Relaxed structures: Fm-3m BaO(100) on P-3m1 CaMg2Sb2(0001)

6 cells of BaO(100) on 5 of CaMg2Sb2(0001), with [01-1] along [1-100]; the film is strained by +3.3% and −0.6% in the plane and −0.7% along its normal. The learned potential PET-MAD placed the film on the substrate, for up to three pairs of terminations. DFT then relaxed up to 6 Å on each side of the interface, with the rest of the substrate held and the rest of the film rigid, and the same atoms of each slab alone.

The interface (42 Ba, 15 Ca, 30 Mg, 42 O and 30 Sb atoms), relaxed in r2SCAN+rVV10:
159
Lattice="0 8.0572 0 -11.6295 -4.0286 0 0 0 53.76" pbc="T T F"
Mg -9.306 -2.681 7.288
Mg -6.981 1.347 7.288
Mg -2.329 1.347 7.288
Mg -4.655 5.376 7.288
Mg -0.003 5.376 7.288
Sb -6.979 -1.34 7.883
Sb -9.305 2.689 7.883
Sb -4.653 2.689 7.883
Sb -0.001 2.689 7.883
Sb -2.327 6.717 7.883
Ca -11.626 -4.027 9.839
Ca -9.3 0.002 9.839
Ca -4.648 0.002 9.839
Ca -6.974 4.031 9.839
Ca -2.322 4.031 9.839
Sb -9.304 -2.686 11.666
Sb -6.978 1.343 11.666
Sb -2.326 1.343 11.666
Sb -4.652 5.371 11.666
Sb 0 5.371 11.666
Mg -6.978 -1.343 12.593
Mg -9.304 2.686 12.593
Mg -4.652 2.686 12.593
Mg 0 2.686 12.593
Mg -2.326 6.714 12.593
Mg -9.304 -2.686 14.571
Mg -6.978 1.343 14.571
Mg -2.326 1.343 14.571
Mg -4.652 5.371 14.571
Mg 0 5.371 14.571
Sb -6.978 -1.343 15.499
Sb -9.304 2.686 15.499
Sb -4.652 2.686 15.499
Sb 0 2.686 15.499
Sb -2.326 6.714 15.499
Ca -9.304 0 17.351
Ca -4.652 0 17.351
Ca 0 0 17.351
Ca -6.978 4.029 17.351
Ca -2.326 4.029 17.351
Sb -9.304 -2.686 19.204
Sb -6.978 1.343 19.204
Sb -2.326 1.343 19.204
Sb -4.652 5.371 19.204
Sb 0 5.371 19.204
Mg -6.978 -1.343 20.131
Mg -9.304 2.686 20.131
Mg -4.652 2.686 20.131
Mg 0 2.686 20.131
Mg -2.326 6.714 20.131
Mg -9.304 -2.686 22.109
Mg -6.978 1.343 22.109
Mg -2.326 1.343 22.109
Mg -4.652 5.371 22.109
Mg 0 5.371 22.109
Sb -9.315 2.693 23.012
Sb -4.64 2.694 23.016
Sb -0.016 2.685 23.025
Sb -2.311 6.713 23.025
Sb -6.975 -1.346 23.115
Ca -9.421 0.041 24.84
Ca -4.527 0.043 24.846
Ca -6.982 3.934 24.818
Ca -11.625 -3.982 24.932
Ca -2.334 4.076 24.938
Mg -6.972 -1.341 26.637
Sb -6.982 1.397 26.615
Sb -11.485 1.36 26.744
Sb -2.466 1.356 26.763
Sb -9.426 -2.612 26.871
Sb -4.519 5.445 26.901
Mg -4.843 2.739 27.828
Mg -9.126 2.755 27.823
Mg -0.491 2.853 27.854
Mg -1.797 6.881 27.884
O -9.001 2.789 29.835
O -4.969 2.765 29.842
O -0.81 2.864 29.849
Ba -6.967 4.926 29.843
O -1.524 6.849 29.88
Ba -2.995 4.599 30.028
Ba -10.883 -3.345 30.059
Ba -10.628 0.635 30.145
Ba -7.021 0.642 30.062
Ba -3.379 0.566 30.127
O -8.847 -1.229 30.432
O -5.251 -1.178 30.441
O -3.065 4.7 32.734
O -10.892 -3.344 32.758
O -10.922 0.803 32.802
O -7.002 0.841 32.825
O -3.046 0.797 32.789
Ba -8.89 2.745 32.774
Ba -5.073 2.717 32.758
Ba -1.137 2.713 32.78
O -6.971 4.667 32.803
Ba -1.187 6.749 32.76
Ba -8.858 -1.366 32.868
Ba -5.058 -1.404 32.86
Ba -10.858 -3.315 35.533
O -8.92 -1.301 35.533
O -5.043 -1.301 35.533
Ba -10.858 0.713 35.533
Ba -6.981 0.713 35.533
Ba -3.105 0.713 35.533
O -8.92 2.727 35.533
O -5.043 2.727 35.533
O -1.167 2.727 35.533
Ba -6.981 4.742 35.533
Ba -3.105 4.742 35.533
O -1.167 6.756 35.533
O -10.858 -3.315 38.273
Ba -8.92 -1.301 38.273
Ba -5.043 -1.301 38.273
O -10.858 0.713 38.273
O -6.981 0.713 38.273
O -3.105 0.713 38.273
Ba -8.92 2.727 38.273
Ba -5.043 2.727 38.273
Ba -1.167 2.727 38.273
O -6.981 4.742 38.273
O -3.105 4.742 38.273
Ba -1.167 6.756 38.273
Ba -10.858 -3.315 41.013
O -8.92 -1.301 41.013
O -5.043 -1.301 41.013
Ba -10.858 0.713 41.013
Ba -6.981 0.713 41.013
Ba -3.105 0.713 41.013
O -8.92 2.727 41.013
O -5.043 2.727 41.013
O -1.167 2.727 41.013
Ba -6.981 4.742 41.013
Ba -3.105 4.742 41.013
O -1.167 6.756 41.013
O -10.868 -3.314 43.828
Ba -8.915 -1.298 43.769
Ba -5.038 -1.298 43.769
O -10.868 0.714 43.828
O -6.992 0.714 43.828
O -3.115 0.714 43.828
Ba -8.915 2.731 43.769
Ba -5.038 2.731 43.769
Ba -1.162 2.731 43.769
O -6.992 4.743 43.828
O -3.115 4.743 43.828
Ba -1.162 6.76 43.769
O -8.927 -1.312 46.34
O -5.05 -1.312 46.34
O -8.927 2.716 46.34
O -5.05 2.717 46.34
O -1.174 2.716 46.34
O -1.174 6.745 46.34
Ba -10.859 -3.317 46.466
Ba -10.859 0.712 46.466
Ba -6.982 0.712 46.466
Ba -3.106 0.712 46.466
Ba -6.982 4.74 46.466
Ba -3.106 4.74 46.466

The strained slab of Fm-3m BaO(100) alone (42 Ba and 42 O atoms), relaxed in r2SCAN+rVV10:
84
Lattice="0 8.0572 0 -11.6295 -4.0286 0 0 0 30.24" pbc="T T F"
Ba -10.853 -3.266 6.934
Ba -10.856 0.765 6.936
Ba -6.981 0.771 6.936
Ba -3.101 0.766 6.935
Ba -6.975 4.799 6.937
Ba -3.104 4.797 6.936
O -8.914 -1.292 7.063
O -5.036 -1.298 7.063
O -8.917 2.733 7.063
O -5.041 2.736 7.063
O -1.162 2.734 7.064
O -1.162 6.766 7.063
O -10.853 -3.268 9.558
Ba -8.919 -1.25 9.633
Ba -5.041 -1.243 9.634
O -10.858 0.762 9.559
O -6.978 0.762 9.558
O -3.105 0.763 9.558
Ba -8.917 2.783 9.634
Ba -5.04 2.781 9.633
Ba -1.164 2.778 9.632
O -6.98 4.791 9.559
O -3.102 4.791 9.56
Ba -1.165 6.805 9.634
Ba -10.854 -3.265 12.387
O -8.915 -1.251 12.387
O -5.039 -1.251 12.387
Ba -10.854 0.763 12.387
Ba -6.977 0.763 12.387
Ba -3.101 0.763 12.387
O -8.915 2.778 12.387
O -5.039 2.778 12.387
O -1.163 2.778 12.387
Ba -6.977 4.792 12.387
Ba -3.101 4.792 12.387
O -1.163 6.806 12.387
O -10.854 -3.265 15.127
Ba -8.915 -1.251 15.127
Ba -5.039 -1.251 15.127
O -10.854 0.763 15.127
O -6.977 0.763 15.127
O -3.101 0.763 15.127
Ba -8.915 2.778 15.127
Ba -5.039 2.778 15.127
Ba -1.163 2.778 15.127
O -6.977 4.792 15.127
O -3.101 4.792 15.127
Ba -1.163 6.806 15.127
Ba -10.854 -3.265 17.867
O -8.915 -1.251 17.867
O -5.039 -1.251 17.867
Ba -10.854 0.763 17.867
Ba -6.977 0.763 17.867
Ba -3.101 0.763 17.867
O -8.915 2.778 17.867
O -5.039 2.778 17.867
O -1.163 2.778 17.867
Ba -6.977 4.792 17.867
Ba -3.101 4.792 17.867
O -1.163 6.806 17.867
Ba -8.911 -1.247 20.623
Ba -5.034 -1.247 20.623
Ba -8.911 2.781 20.623
Ba -5.034 2.781 20.623
Ba -1.158 2.781 20.623
Ba -1.158 6.81 20.623
O -10.864 -3.264 20.681
O -10.864 0.765 20.681
O -6.988 0.765 20.681
O -3.111 0.765 20.681
O -6.988 4.793 20.681
O -3.111 4.793 20.681
O -8.923 -1.262 23.193
O -5.046 -1.262 23.193
O -8.923 2.767 23.193
O -5.046 2.767 23.193
O -1.17 2.767 23.193
O -1.17 6.796 23.193
Ba -10.855 -3.267 23.32
Ba -10.855 0.762 23.32
Ba -6.978 0.762 23.32
Ba -3.102 0.762 23.32
Ba -6.978 4.79 23.32
Ba -3.102 4.79 23.32
